Relaxed structures from a DFT study of these cases:
- an O vacancy with added F near the interface of HfO2 on Si(001)
- an O vacancy near the interface of HfO2 on Si(001)

They can include metastable forms and reference structures, such as a clean host or a free molecule. Learned potentials proposed many of the starting structures, and made any amorphous part.

A periodic cell (FH4Hf39O90Si104, charge -1), relaxed in r2SCAN:
238
Lattice="10.8885 0 0 0 10.8885 0 -0.3885 -0.5417 31.6355" pbc="T T T"
O 1.391 9.394 0.131
O 6.584 9.646 0.07
O 1.192 4.169 0.298
Si 7.677 8.411 0.416
Si 0.165 10.46 0.413
Si 2.406 3.083 0.497
Si 5.499 10.808 0.548
Si 10.862 5.205 0.641
Si 5.932 4.92 0.734
Si 2.45 8.263 0.678
Si 7.543 3.142 0.813
Si 1.251 1.323 1.662
Si 9.379 9.455 1.751
Si 4.019 4.083 1.881
Si 1.179 6.771 1.937
Si 6.725 6.794 1.894
Si 3.984 9.544 1.88
Si 6.646 1.357 1.994
Si 9.355 4.047 1.985
Si 2.579 0.032 3.171
Si 8.098 -0.036 3.192
Si 10.777 2.608 3.168
Si 2.632 5.442 3.229
Si 5.315 8.134 3.227
Si 10.686 8.14 3.231
Si 5.249 2.686 3.318
Si 8.079 5.492 3.32
Si 1.246 4.028 4.529
Si 1.201 9.534 4.533
Si 3.901 1.325 4.637
Si 9.421 1.312 4.586
Si 6.657 4.087 4.602
Si 3.942 6.805 4.61
Si 6.703 9.504 4.553
Si 9.421 6.808 4.68
Si 5.319 -0.04 5.924
Si 8.037 2.695 5.92
Si 10.798 5.395 5.936
Si 2.556 8.168 5.922
Si 10.752 -0.034 5.956
Si 2.562 2.706 5.967
Si 5.295 5.435 5.968
Si 8.024 8.168 5.971
Si 1.205 1.341 7.31
Si 6.668 1.334 7.295
Si 3.934 4.064 7.326
Si 9.402 4.054 7.279
Si 1.235 6.778 7.312
Si 6.663 6.801 7.309
Si 3.943 9.501 7.281
Si 9.385 9.511 7.333
Si 2.585 -0.022 8.631
Si 8.042 5.428 8.623
Si 8.015 -0.021 8.685
Si 5.304 2.691 8.666
Si 10.739 2.703 8.661
Si 2.584 5.425 8.697
Si 5.283 8.141 8.657
Si 10.741 8.13 8.672
Si 3.914 1.326 10.017
Si 9.386 1.355 10.025
Si 1.203 4.05 10.044
Si 6.685 4.085 9.984
Si 3.959 6.782 10.048
Si 9.378 6.759 10.031
Si 1.239 9.506 9.995
Si 6.626 9.496 10.031
Si -0.11 -0.008 11.345
Si 5.248 -0.033 11.387
Si 2.562 2.678 11.4
Si 8.038 2.753 11.354
Si 5.328 5.399 11.385
Si 10.74 5.412 11.413
Si 7.967 8.091 11.368
Si 2.583 8.154 11.373
Si 6.599 1.43 12.63
Si 9.374 9.495 12.595
Si 3.953 4.036 12.729
Si 1.256 6.775 12.731
Si 1.209 1.326 12.8
Si 9.382 4.062 12.801
Si 6.644 6.73 12.814
Si 3.901 9.489 12.793
Si 8.004 0.049 13.811
Si 10.703 8.146 13.97
Si 5.283 2.693 14.132
Si 2.654 5.415 14.097
Si 5.236 8.088 14.143
Si 2.555 -0.032 14.195
Si -0.116 2.727 14.175
Si 8.014 5.37 14.214
Si 6.698 9.599 15.151
Si 9.25 1.32 15.31
Si 9.483 6.763 15.428
Si 1.133 9.421 15.438
Si 1.315 4.097 15.52
Si 3.969 1.305 15.563
Si 6.606 4.017 15.602
Si 3.931 6.729 15.632
Si 8.122 8.343 16.435
Si 10.337 10.601 16.565
Si 5.553 -0.017 16.744
Si 0.351 5.866 16.744
Si 1.996 7.62 16.665
Si 7.686 2.29 16.795
Si 2.908 2.959 16.886
Si 5.143 5.199 17.08
O 9.196 9.478 17.197
O 6.635 1.106 17.325
O 6.967 7.648 17.3
O 4.026 4.022 17.544
O 4.989 9.881 17.937
O 10.587 0.429 18.022
H 8.384 2.839 17.983
H 2.188 8.053 18.066
O 2.341 2.328 18.28
O 0.012 5.42 18.256
O 5.74 5.753 18.496
Hf 5.956 8.014 19.009
Hf 9.227 10.225 19.315
O 7.715 8.982 19.365
Hf 0.991 1.402 19.47
O 1.657 10.29 19.535
O 3.891 7.879 19.573
Hf 3.658 9.99 19.703
O 8.088 0.902 19.84
O 10.585 2.853 19.78
O 8.58 6.14 19.803
O 4.32 1.055 19.883
O 5.971 3.008 19.984
Hf 10.124 4.869 20.005
Hf 3.936 3.16 20.199
Hf 6.837 4.959 20.362
O 10.097 8.745 20.35
O 2.479 4.553 20.49
O 8.506 3.774 20.641
O 5.497 9.72 20.581
Hf 6.244 0.89 20.721
O 6.512 7.123 20.685
O 10.478 0.384 20.772
O 4.817 5.058 21
O 2.088 1.963 21.073
Hf 3.316 6.616 21.161
Hf 8.355 7.838 21.158
Hf 9.209 2.004 21.384
Hf 0.853 9.586 21.49
O 0.37 5.291 21.574
O 1.525 7.657 21.596
O 2.962 10.059 21.623
O 7.651 9.89 21.853
O 7.301 1.906 22.129
O 4.072 2.876 22.216
Hf 1.671 3.82 22.298
O 4.456 7.649 22.294
O 6.937 5.05 22.393
O 9.172 6.396 22.383
O -0.226 2.838 22.549
O 5.223 0.46 22.596
Hf 3.176 0.87 22.748
Hf 5.696 9.126 22.734
O 3.04 5.418 22.986
O 10.264 8.779 22.962
Hf 5.094 4.564 23.117
Hf 0.197 6.762 23.055
O 1.092 -0.171 23.201
O 7.408 7.972 23.213
O 9.24 0.785 23.38
O 2.046 2.287 23.701
Hf 8.622 9.783 23.712
Hf 6.707 1.517 24.047
Hf 7.838 6.029 23.994
Hf 0.209 1.51 24.108
O 0.845 4.98 24.101
O 6.205 3.36 24.248
O 1.688 7.638 24.379
O 6.638 10.357 24.396
O 3.234 -0.265 24.468
O 5.662 5.992 24.486
O 4.932 8.627 24.703
F 3.791 3.983 24.807
O 9.857 6.635 24.802
Hf 2.57 5.818 25.124
O 8.514 4.43 25.175
Hf 1.584 9.518 25.229
O 5.016 1.433 25.453
O 0.274 2.849 25.614
O 7.907 1.487 25.726
O 8.785 9.587 25.692
O 0.618 0.341 25.754
Hf 10.435 4.773 25.806
O 7.585 7.044 25.809
Hf 4.764 10.341 25.813
Hf 5.612 7.293 26.056
O 1.086 6.057 26.454
O 3.635 6.863 26.507
Hf 9.359 7.73 26.549
Hf 4.09 2.9 26.638
O 0.237 8.76 26.717
O 3.013 9.468 26.694
Hf 7.622 3.301 26.763
O 5.74 4.142 26.864
O 2.84 4.455 26.945
O 6.176 9.235 26.998
Hf 7.92 -0.136 27.257
O 9.614 3.307 27.315
Hf 0.352 1.709 27.402
O 2.367 2.14 27.533
O 9.684 5.926 27.507
O 4.436 0.334 27.885
O 9.728 0.362 27.906
O 7.015 1.713 27.966
Hf 2.271 6.504 28.118
O 6.005 6.767 28.101
O 8.756 8.788 28.21
Hf 3.018 9.849 28.642
O 1.29 0.054 28.652
O 4.582 2.95 28.731
O 7.676 4.318 28.668
Hf -0.181 9.585 28.728
Hf 5.675 4.907 28.844
O 1.63 8.319 28.916
Hf 2.344 3.596 29.048
Hf 9.867 4.542 28.991
O 0.997 5.267 29.047
O 6.91 -0.415 29.148
O 0.361 2.906 29.084
Hf 6.417 8.496 29.148
O 3.583 5.408 29.166
Hf 5.573 1.149 29.253
O 4.463 8.705 29.381
O 7.49 7.401 30.519
O 10.09 10.125 30.56
O 2.689 2.447 30.671
O 5.603 4.723 30.801
O 4.669 0.241 30.866
O 9.707 5.065 30.919
H 7.385 2.232 30.99
H 2.711 7.032 31.17

A periodic cell (FH4Hf39O90Si104, charge -1), relaxed in r2SCAN:
238
Lattice="10.8885 0 0 0 10.8885 0 -0.3885 -0.5417 31.6355" pbc="T T T"
O 1.318 9.372 0.149
O 1.197 4.181 0.297
Si 7.62 8.411 0.353
Si 0.142 10.498 0.369
Si 5.34 10.75 0.444
Si 2.407 3.095 0.527
Si 7.445 3.189 0.742
Si 5.82 4.976 0.736
Si 10.873 5.223 0.663
Si 2.38 8.243 0.676
Si 1.228 1.325 1.656
Si 9.317 9.488 1.676
Si 6.539 1.349 1.857
Si 9.305 4.039 1.919
Si 3.972 4.103 1.938
Si 6.696 6.81 1.88
Si 3.916 9.516 1.879
Si 1.149 6.767 1.98
Si 8.014 -0.018 3.11
Si 10.724 2.607 3.134
Si 2.534 0.024 3.169
Si 5.276 8.129 3.218
Si 10.619 8.164 3.196
Si 5.215 2.66 3.294
Si 2.588 5.448 3.276
Si 8.045 5.479 3.286
Si 9.359 1.302 4.538
Si 1.19 4.014 4.525
Si 1.15 9.526 4.519
Si 6.664 9.512 4.522
Si 3.869 1.309 4.626
Si 6.63 4.066 4.574
Si 3.917 6.804 4.624
Si 9.382 6.803 4.648
Si 5.287 -0.052 5.916
Si 10.696 -0.041 5.928
Si 8.005 2.682 5.904
Si 10.755 5.392 5.923
Si 2.515 8.163 5.917
Si 7.984 8.16 5.941
Si 2.522 2.689 5.95
Si 5.269 5.411 5.955
Si 1.165 1.321 7.291
Si 6.641 1.317 7.285
Si 3.901 4.041 7.311
Si 9.371 4.038 7.267
Si 1.204 6.76 7.303
Si 6.637 6.783 7.291
Si 3.911 9.486 7.274
Si 9.349 9.49 7.315
Si 2.552 -0.039 8.619
Si 10.71 2.684 8.65
Si 8.014 5.411 8.613
Si 5.255 8.116 8.645
Si 7.986 -0.045 8.675
Si 5.274 2.668 8.656
Si 2.555 5.4 8.686
Si 10.709 8.11 8.66
Si 3.891 1.297 10.012
Si 9.365 1.325 10.014
Si 1.181 4.02 10.038
Si 6.662 4.058 9.972
Si 9.355 6.732 10.026
Si 3.939 6.75 10.037
Si 1.214 9.479 9.983
Si 6.602 9.467 10.025
Si -0.129 -0.039 11.34
Si 8.014 2.718 11.342
Si 5.226 -0.066 11.389
Si 2.542 2.643 11.398
Si 5.309 5.366 11.377
Si 10.718 5.379 11.408
Si 2.563 8.124 11.358
Si 7.948 8.065 11.368
Si 6.592 1.389 12.633
Si 9.363 9.464 12.6
Si 3.944 3.992 12.724
Si 1.243 6.744 12.715
Si 1.197 1.282 12.802
Si 9.363 4.015 12.793
Si 6.627 6.696 12.807
Si 3.875 9.449 12.794
Si 8.005 0.02 13.83
Si 10.702 8.112 13.969
Si 5.268 2.639 14.137
Si 2.644 5.379 14.072
Si 5.219 8.05 14.14
Si 2.532 -0.084 14.213
Si -0.134 2.675 14.174
Si 8 5.329 14.201
Si 6.697 9.549 15.147
Si 9.268 1.261 15.352
Si 9.488 6.71 15.402
Si 1.317 4.05 15.484
Si 1.107 9.373 15.475
Si 3.969 1.233 15.578
Si 6.604 3.967 15.59
Si 3.916 6.676 15.619
Si 8.115 8.268 16.415
Si 10.291 10.507 16.648
Si 0.349 5.803 16.72
Si 1.992 7.561 16.677
Si 5.586 -0.074 16.766
Si 7.695 2.257 16.801
Si 2.889 2.901 16.863
Si 5.126 5.128 17.057
O 6.93 7.479 17.168
O 9.143 9.394 17.205
O 6.641 1.078 17.321
O 4.014 3.951 17.53
H 8.369 2.824 17.994
O 5.085 9.808 17.978
O 10.552 0.299 18.114
H 2.212 7.968 18.083
O 2.277 2.304 18.245
O -0.004 5.32 18.211
O 5.685 5.668 18.496
Hf 5.992 7.81 18.923
O 7.704 8.779 19.273
Hf 0.978 1.322 19.445
Hf 9.165 10.117 19.508
O 3.994 7.884 19.598
O 1.813 10.283 19.57
O 8.547 6.011 19.732
Hf 3.812 10.002 19.742
O 4.327 1.095 19.813
O 10.57 2.783 19.768
O 8.05 0.914 19.906
O 5.948 3.014 20.015
Hf 10.121 4.794 19.973
Hf 3.894 3.201 20.181
O 10.294 8.593 20.215
O 2.494 4.606 20.43
Hf 6.847 4.868 20.491
O 8.528 3.727 20.71
O 6.489 6.976 20.669
O 10.567 0.336 20.813
Hf 6.198 1.031 20.793
O 5.605 9.851 20.785
O 2.084 1.963 21.047
O 4.837 5.005 21.096
Hf 3.412 6.582 21.136
Hf 8.339 7.719 21.074
Hf 9.225 1.948 21.398
Hf 0.913 9.511 21.447
O 0.394 5.268 21.507
O 8.412 9.76 21.456
O 1.626 7.598 21.566
O 3.093 10.011 21.688
O 7.319 1.983 22.215
O 3.893 2.981 22.227
Hf 1.682 3.846 22.296
O 9.192 6.277 22.329
O 4.411 7.642 22.396
O -0.213 2.846 22.546
O 5.037 0.749 22.559
O 6.898 4.814 22.572
Hf 3.072 0.988 22.726
Hf 0.195 6.772 22.949
O 10.447 8.749 22.91
Hf 5.031 9.428 22.889
O 3.081 5.418 22.966
O 7.545 7.949 23.068
O 1.156 -0.126 23.255
Hf 5.018 4.436 23.318
O 9.226 0.796 23.382
Hf 8.645 9.652 23.48
O 6.795 10.414 23.595
O 1.996 2.353 23.734
Hf 7.838 6.076 23.952
Hf 0.148 1.564 24.141
O 0.884 5.1 24.063
Hf 7.082 1.435 24.183
O 3.517 10.28 24.24
O 1.698 7.774 24.329
O 5.738 5.963 24.505
O 5.74 2.918 24.578
O 9.935 6.743 24.779
O 5.251 8.669 24.846
Hf 2.618 6.069 24.955
O 3.686 4.339 25.194
O 8.543 4.526 25.215
Hf 1.614 9.64 25.192
F 3.806 1.325 25.632
O 0.239 2.981 25.553
O 8.683 9.708 25.558
O 8.38 1.775 25.741
O 0.817 0.527 25.801
Hf 10.517 4.934 25.769
O 7.655 7.082 25.793
O 6.278 0.563 25.932
Hf 4.721 10.258 26.008
Hf 5.708 7.207 26.145
Hf 4.378 3.062 26.445
O 3.661 6.962 26.471
Hf 9.367 7.908 26.487
O 1.416 5.788 26.565
O 0.276 8.874 26.595
O 2.916 9.613 26.801
Hf 7.864 3.407 26.885
O 5.985 4.281 26.901
Hf 7.905 -0.013 27.177
O 6.07 9.089 27.167
Hf 0.459 1.96 27.373
O 2.47 2.872 27.392
O 9.83 3.581 27.38
O 9.884 6.166 27.497
O 9.784 0.624 27.8
O 4.444 0.386 27.998
O 7.118 1.847 28.047
Hf 2.384 6.802 28.137
O 8.866 9.031 28.114
O 6.099 6.753 28.173
O 1.377 0.356 28.59
Hf -0.169 9.856 28.621
O 4.736 3.017 28.74
O 3.691 5.378 28.687
O 7.867 4.446 28.795
Hf 3.009 10.043 28.821
Hf 5.877 4.91 28.904
O 1.526 8.575 28.939
Hf 10.106 4.81 29.028
O 6.874 -0.39 29.133
O 0.507 3.118 29.135
Hf 2.481 3.748 29.185
O 1.217 5.52 29.21
O 4.203 8.448 29.237
Hf 6.211 8.536 29.186
Hf 5.647 1.226 29.278
O 7.451 7.419 30.458
O 10.171 10.274 30.501
O 4.423 0.017 30.676
O 2.781 2.482 30.735
O 5.326 4.858 30.819
H 7.26 2.307 30.898
O 9.786 5.215 30.955
H 2.643 7.023 31.159
O 6.048 9.043 31.589

A periodic cell (FH4Hf39O90Si104, charge -1), relaxed in r2SCAN:
238
Lattice="10.8885 0 0 0 10.8885 0 -0.3885 -0.5417 31.6355" pbc="T T T"
O 6.418 9.605 0.004
O 1.313 9.434 0.161
O 1.185 4.259 0.363
Si 7.633 8.464 0.421
Si 0.112 10.532 0.417
Si 5.335 10.802 0.45
Si 2.346 3.125 0.626
Si 7.437 3.258 0.731
Si 5.839 5.088 0.718
Si 10.843 5.292 0.695
Si 2.363 8.296 0.705
Si 1.176 1.363 1.72
Si 9.307 9.541 1.747
Si 6.532 1.417 1.855
Si 9.278 4.096 1.947
Si 3.976 4.18 1.927
Si 6.698 6.867 1.948
Si 3.902 9.574 1.896
Si 1.125 6.831 2.013
Si 7.991 0.05 3.141
Si 2.516 0.066 3.201
Si 10.685 2.664 3.177
Si 5.257 8.188 3.249
Si 10.607 8.214 3.249
Si 5.206 2.726 3.292
Si 2.578 5.5 3.286
Si 8.037 5.527 3.336
Si 1.18 4.065 4.543
Si 6.646 9.568 4.548
Si 3.861 1.368 4.632
Si 9.332 1.355 4.579
Si 6.614 4.109 4.601
Si 3.898 6.853 4.646
Si 1.14 9.572 4.561
Si 9.373 6.846 4.692
Si 5.267 0.001 5.935
Si 7.979 2.727 5.94
Si 2.5 8.202 5.949
Si 10.676 0.004 5.956
Si 2.507 2.733 5.965
Si 10.748 5.431 5.954
Si 5.25 5.454 5.974
Si 7.965 8.207 5.964
Si 1.153 1.361 7.309
Si 6.621 1.355 7.314
Si 3.885 4.08 7.33
Si 9.358 4.077 7.291
Si 1.192 6.796 7.333
Si 6.62 6.822 7.308
Si 3.899 9.529 7.293
Si 9.333 9.528 7.338
Si 2.534 -0.005 8.637
Si 7.997 5.447 8.631
Si 7.966 -0.013 8.697
Si 5.252 2.703 8.678
Si 10.695 2.716 8.669
Si 2.54 5.431 8.708
Si 10.69 8.142 8.681
Si 5.239 8.151 8.661
Si 3.873 1.326 10.03
Si 9.35 1.352 10.031
Si 6.647 4.088 9.987
Si 9.339 6.761 10.045
Si 1.199 9.507 9.999
Si 6.586 9.492 10.042
Si 1.167 4.046 10.055
Si 3.926 6.779 10.053
Si 5.206 -0.046 11.4
Si 10.741 -0.017 11.355
Si 2.521 2.666 11.416
Si 7.996 2.742 11.353
Si 5.293 5.39 11.392
Si 10.7 5.4 11.421
Si 2.545 8.146 11.371
Si 7.929 8.088 11.385
Si 6.575 1.406 12.639
Si 9.347 9.482 12.615
Si 3.93 4.01 12.734
Si 1.229 6.758 12.726
Si 1.178 1.299 12.816
Si 9.348 4.032 12.803
Si 6.611 6.715 12.823
Si 3.859 9.466 12.803
Si 7.986 0.037 13.838
Si 10.684 8.12 13.976
Si 5.247 2.645 14.142
Si 2.629 5.391 14.084
Si 2.512 -0.074 14.219
Si -0.154 2.688 14.185
Si 7.984 5.34 14.209
Si 5.199 8.065 14.151
Si 6.681 9.562 15.152
Si 9.248 1.272 15.363
Si 9.476 6.712 15.411
Si 1.305 4.051 15.492
Si 1.095 9.375 15.477
Si 3.949 1.235 15.585
Si 6.591 3.964 15.586
Si 3.901 6.685 15.63
Si 8.094 8.268 16.409
Si 10.279 10.509 16.637
Si 0.339 5.801 16.722
Si 1.974 7.564 16.688
Si 5.563 -0.074 16.773
Si 7.67 2.257 16.814
Si 2.874 2.898 16.877
Si 5.115 5.118 17.042
O 6.897 7.47 17.138
O 9.128 9.395 17.202
O 6.611 1.083 17.336
O 4.002 3.95 17.528
H 8.336 2.83 18.01
O 5.063 9.802 17.982
O 10.551 0.29 18.107
H 2.182 7.973 18.093
O 0 5.286 18.21
O 2.289 2.299 18.275
O 5.701 5.635 18.48
Hf 5.976 7.776 18.904
O 7.703 8.721 19.245
Hf 0.996 1.261 19.436
Hf 9.171 10.055 19.479
O 1.809 10.239 19.543
O 3.98 7.834 19.582
O 8.548 5.954 19.716
Hf 3.798 9.938 19.744
O 4.286 1.04 19.849
O 10.596 2.734 19.808
O 8.067 0.852 19.875
O 5.939 2.938 20.01
Hf 10.123 4.741 19.959
Hf 3.89 3.145 20.196
O 10.314 8.536 20.174
O 2.47 4.542 20.442
Hf 6.841 4.812 20.44
O 6.475 6.921 20.632
O 8.531 3.666 20.683
O 10.573 0.273 20.795
Hf 6.206 0.95 20.775
O 5.583 9.779 20.78
Hf 8.326 7.651 21.04
O 2.034 1.914 21.09
O 4.833 4.934 21.058
Hf 3.426 6.529 21.14
Hf 9.243 1.881 21.362
Hf 0.868 9.444 21.445
O 8.424 9.675 21.423
O 0.37 5.179 21.526
O 1.614 7.531 21.549
O 3.014 9.954 21.697
O 7.353 1.876 22.158
O 3.845 2.937 22.256
Hf 1.68 3.824 22.289
O 9.218 6.259 22.331
O 4.403 7.607 22.396
O 5 0.677 22.515
O 6.929 4.833 22.497
Hf 3.058 0.897 22.671
O -0.211 2.749 22.667
O 3.07 5.397 22.932
O 10.449 8.687 22.884
Hf 5.052 9.37 22.944
Hf 0.218 6.72 22.954
O 7.5 7.882 23.019
O 9.234 0.656 23.293
Hf 5.097 4.367 23.32
O 1.073 -0.127 23.361
Hf 8.613 9.543 23.461
O 6.799 10.356 23.526
O 1.998 2.261 23.827
Hf 7.836 6.031 23.924
O 0.929 5.061 24.077
Hf 7.201 1.4 24.171
Hf -0.069 1.502 24.258
O 1.743 7.787 24.338
O 3.547 10.299 24.269
O 6.047 2.967 24.375
O 5.726 5.928 24.479
O 10.006 6.738 24.785
Hf 2.711 6.117 24.924
O 5.245 8.588 24.906
O 3.65 4.25 25.102
O 8.611 4.538 25.169
Hf 1.641 9.656 25.221
O 8.674 1.846 25.518
O 8.721 9.662 25.534
F 4.032 1.378 25.68
Hf 2.633 2.75 25.691
O 0.53 3.034 25.712
O 7.688 7.081 25.746
Hf 10.525 4.945 25.808
O 6.44 0.44 25.86
O 1.014 0.672 25.88
Hf 4.802 10.217 26.042
Hf 5.772 7.048 26.242
O 1.5 5.734 26.529
O 3.706 6.911 26.513
Hf 9.405 7.895 26.455
O 0.285 8.923 26.574
Hf 7.748 3.441 26.817
O 2.948 9.598 26.808
O 6.12 4.588 26.879
Hf 7.86 -0.162 27.241
O 6.144 9.055 27.206
O 9.773 3.549 27.343
O 9.918 6.137 27.477
Hf 0.266 1.897 27.624
O 2.308 2.686 27.655
O 9.729 0.493 27.846
O 7.131 1.793 27.912
O 4.466 0.32 28
O 8.887 8.916 28.129
Hf 2.391 6.73 28.157
O 6.099 6.781 28.289
O 1.3 0.282 28.701
Hf -0.181 9.738 28.721
O 7.873 4.366 28.814
O 3.658 5.328 28.788
Hf 3.015 10.021 28.828
Hf 5.825 4.855 28.894
O 1.515 8.502 28.929
Hf 9.98 4.767 29.048
O 6.939 -0.414 29.163
Hf 5.661 1.246 29.224
O 4.816 3.032 29.184
O 1.177 5.443 29.174
O 0.34 3.081 29.282
Hf 2.439 3.73 29.323
O 4.185 8.456 29.285
Hf 6.212 8.533 29.275
O 7.531 7.517 30.53
O 10.097 10.259 30.551
O 4.446 0.036 30.661
O 2.654 2.423 30.815
H 7.335 2.347 30.918
O 5.428 5.148 30.868
O 9.778 5.268 30.969
H 2.611 7.057 31.19

A periodic cell (FH4Hf39O90Si104, charge -1), relaxed in HSE06:
238
Lattice="10.8885 0 0 0 10.8885 0 -0.3885 -0.5417 31.6355" pbc="T T T"
O 6.557 9.669 0.058
O 1.392 9.416 0.168
O 1.24 4.205 0.337
Si 7.676 8.445 0.402
Si 0.186 10.505 0.396
Si 2.426 3.095 0.57
Si 5.507 10.852 0.575
Si 0.02 5.241 0.688
Si 2.452 8.292 0.709
Si 7.515 3.205 0.831
Si 5.874 4.968 0.781
Si 1.252 1.338 1.699
Si 9.384 9.493 1.728
Si 6.734 6.829 1.905
Si 3.992 9.573 1.9
Si 6.659 1.394 2.016
Si 4.019 4.094 1.966
Si 9.363 4.072 1.983
Si 1.204 6.797 1.988
Si 2.581 0.043 3.199
Si 8.11 -0.016 3.197
Si 10.767 2.624 3.184
Si 5.318 8.154 3.243
Si 10.678 8.17 3.234
Si 2.634 5.46 3.287
Si 8.082 5.509 3.324
Si 5.258 2.688 3.365
Si 1.201 9.541 4.55
Si 9.426 1.319 4.605
Si 1.239 4.033 4.553
Si 6.671 4.098 4.62
Si 3.958 6.821 4.64
Si 6.711 9.519 4.56
Si 3.903 1.324 4.668
Si 9.423 6.822 4.684
Si 5.324 -0.045 5.942
Si 8.039 2.695 5.936
Si 10.791 5.4 5.947
Si 2.554 8.17 5.939
Si 10.754 -0.033 5.973
Si 2.557 2.705 5.983
Si 5.303 5.435 5.987
Si 8.023 8.171 5.977
Si 1.209 1.335 7.326
Si 6.671 1.327 7.307
Si 9.405 4.05 7.29
Si 3.936 4.057 7.335
Si 1.236 6.77 7.322
Si 6.671 6.798 7.321
Si 3.946 9.493 7.295
Si 9.386 9.503 7.342
Si 2.587 -0.035 8.64
Si 8.042 5.416 8.631
Si 8.012 -0.037 8.694
Si 5.3 2.674 8.673
Si 10.737 2.69 8.67
Si 2.58 5.408 8.703
Si 5.283 8.125 8.666
Si 10.736 8.113 8.678
Si 3.918 1.302 10.026
Si 9.387 1.332 10.028
Si 6.686 4.064 9.983
Si 9.379 6.737 10.039
Si 3.961 6.757 10.049
Si 1.238 9.485 9.994
Si 6.625 9.476 10.04
Si 1.204 4.027 10.051
Si -0.113 -0.038 11.345
Si 8.031 2.72 11.349
Si 5.244 -0.065 11.4
Si 2.557 2.642 11.402
Si 5.325 5.367 11.382
Si 10.734 5.379 11.417
Si 2.58 8.127 11.363
Si 7.965 8.065 11.372
Si 6.606 1.392 12.636
Si 9.374 9.466 12.599
Si 3.957 3.991 12.719
Si 1.256 6.747 12.715
Si 1.209 1.282 12.803
Si 9.375 4.014 12.797
Si 6.64 6.697 12.806
Si 3.886 9.45 12.797
Si 8.011 0.014 13.825
Si 10.709 8.111 13.96
Si 5.273 2.637 14.13
Si 2.648 5.372 14.061
Si 5.225 8.044 14.133
Si 2.535 -0.089 14.21
Si -0.128 2.668 14.17
Si 8.005 5.326 14.195
Si 6.695 9.547 15.139
Si 9.271 1.253 15.344
Si 9.49 6.711 15.386
Si 1.317 4.048 15.47
Si 1.106 9.368 15.468
Si 3.97 1.232 15.565
Si 6.603 3.964 15.578
Si 3.915 6.665 15.598
Si 8.112 8.263 16.401
Si 10.283 10.493 16.643
Si 0.343 5.798 16.699
Si 1.991 7.548 16.652
Si 5.579 -0.077 16.754
Si 7.691 2.25 16.777
Si 2.88 2.893 16.847
Si 5.113 5.117 17.038
O 6.928 7.48 17.156
O 9.135 9.383 17.199
O 6.637 1.075 17.294
O 4.002 3.944 17.509
H 8.359 2.81 17.974
O 5.072 9.818 17.973
O 10.537 0.281 18.111
H 2.225 7.949 18.055
O 2.256 2.288 18.217
O -0.031 5.316 18.184
O 5.666 5.665 18.473
Hf 5.978 7.791 18.903
O 7.683 8.765 19.275
Hf 0.963 1.313 19.431
Hf 9.141 10.109 19.506
O 3.983 7.883 19.591
O 1.799 10.281 19.571
O 8.527 5.998 19.742
Hf 3.801 9.998 19.742
O 4.304 1.095 19.832
O 10.549 2.769 19.759
O 8.024 0.899 19.913
Hf 10.1 4.779 19.945
O 5.923 3.008 20.031
Hf 3.875 3.201 20.192
O 10.269 8.586 20.218
O 2.471 4.604 20.436
Hf 6.827 4.858 20.505
O 8.51 3.716 20.697
O 6.466 6.961 20.652
O 10.547 0.328 20.798
Hf 6.173 1.027 20.804
O 5.579 9.858 20.794
O 2.063 1.97 21.033
O 4.811 4.998 21.094
Hf 3.39 6.576 21.134
Hf 8.31 7.709 21.068
Hf 9.204 1.94 21.386
Hf 0.884 9.496 21.433
O 0.351 5.257 21.493
O 8.397 9.746 21.455
O 1.595 7.585 21.563
O 3.072 10.006 21.683
O 7.303 1.975 22.219
O 3.866 2.977 22.23
Hf 1.647 3.838 22.285
O 9.153 6.28 22.338
O 4.382 7.64 22.388
O -0.238 2.831 22.537
O 5.015 0.747 22.57
O 6.864 4.809 22.58
Hf 3.048 0.981 22.709
Hf 0.154 6.76 22.942
O 10.429 8.744 22.919
Hf 5.001 9.42 22.89
O 3.054 5.409 22.961
O 7.513 7.947 23.063
O 1.134 -0.139 23.243
Hf 4.988 4.424 23.331
O 9.203 0.783 23.381
Hf 8.615 9.644 23.475
O 6.765 10.404 23.599
O 1.966 2.339 23.717
O 0.844 5.09 24.048
Hf 7.789 6.082 23.959
Hf 0.126 1.552 24.127
Hf 7.049 1.429 24.182
O 3.489 10.282 24.232
O 1.662 7.748 24.326
O 5.695 5.956 24.512
O 5.715 2.912 24.6
O 9.886 6.724 24.777
Hf 2.578 6.041 24.936
O 5.199 8.644 24.852
O 3.646 4.319 25.183
O 8.493 4.516 25.203
Hf 1.568 9.623 25.152
O 0.197 2.959 25.547
O 8.649 9.685 25.555
F 3.786 1.313 25.663
O 8.34 1.772 25.738
O 0.781 0.508 25.785
Hf 10.455 4.904 25.755
O 7.602 7.063 25.817
O 6.259 0.542 25.934
Hf 4.706 10.245 25.999
Hf 5.653 7.191 26.177
Hf 4.326 3.061 26.463
O 1.36 5.727 26.535
O 3.6 6.907 26.489
Hf 9.331 7.892 26.478
O 0.237 8.861 26.574
O 2.89 9.564 26.749
Hf 7.802 3.41 26.881
O 5.922 4.297 26.912
Hf 7.886 0.004 27.168
O 5.989 9.055 27.177
Hf 0.417 1.939 27.363
O 2.417 2.855 27.405
O 9.777 3.56 27.366
O 9.854 6.141 27.491
O 9.762 0.596 27.807
O 4.397 0.359 28.021
O 7.109 1.862 28.042
Hf 2.252 6.695 28.1
O 8.838 9.008 28.113
O 5.996 6.764 28.231
O 1.336 0.314 28.579
Hf -0.216 9.829 28.632
O 4.69 3.005 28.728
O 3.608 5.35 28.735
Hf 2.945 9.978 28.707
O 7.816 4.459 28.78
Hf 5.805 4.903 28.923
O 1.503 8.496 28.881
Hf 10.019 4.768 29.031
O 6.879 -0.376 29.075
O 0.437 3.069 29.132
Hf 2.407 3.697 29.215
O 1.134 5.451 29.208
Hf 6.229 8.566 29.22
Hf 5.62 1.217 29.278
O 4.27 8.667 29.452
O 7.464 7.46 30.502
O 10.19 10.239 30.527
O 2.74 2.449 30.754
O 4.714 0.283 30.889
O 5.362 4.797 30.852
H 7.34 2.288 31.005
O 9.788 5.169 30.975
H 2.697 7.056 31.192
